Relaxed surfaces of ZrIn3 (I4/mmm)

Miller indices refer to the conventional cell with roughly a = 4.3 Å, c = 9.9 Å. A slab's termination, or an adsorbate's site, needn't be the most stable one. Unless it was free, the lattice is the bulk crystal's, which may come from another functional.

A (112) slab with OH added as an adsorbate (1 H, 9 In, 1 O and 3 Zr atoms), relaxed in RPBE with the first 8 atoms held:
14
Lattice="5.8817 0 0 0 6.1278 0 0 0 20.2307" pbc="T T F"
In 1.791 0 5.944
In 4.662 1.576 6.207
In 4.662 4.551 6.207
Zr 1.661 3.064 6.421
Zr 0 0 8.865
In 2.941 1.519 8.865
In 0 3.064 8.865
In 2.941 4.609 8.865
In 1.285 1.566 11.491
In 1.286 4.558 11.49
In 4.039 6.127 11.558
Zr 4.336 3.063 11.689
O 4.39 3.064 13.631
H 4.862 3.064 14.472

A (112) slab (9 In and 3 Zr atoms), relaxed in RPBE with the first 8 atoms held:
12
Lattice="5.8817 0 0 0 6.1278 0 0 0 20.2307" pbc="T T F"
In 1.791 0 5.944
In 4.662 1.576 6.207
In 4.662 4.551 6.207
Zr 1.661 3.064 6.421
Zr 0 0 8.865
In 2.941 1.519 8.865
In 0 3.064 8.865
In 2.941 4.609 8.865
Zr 4.241 3.067 11.32
In 1.241 1.578 11.538
In 1.241 4.555 11.538
In 4.12 0.003 11.793
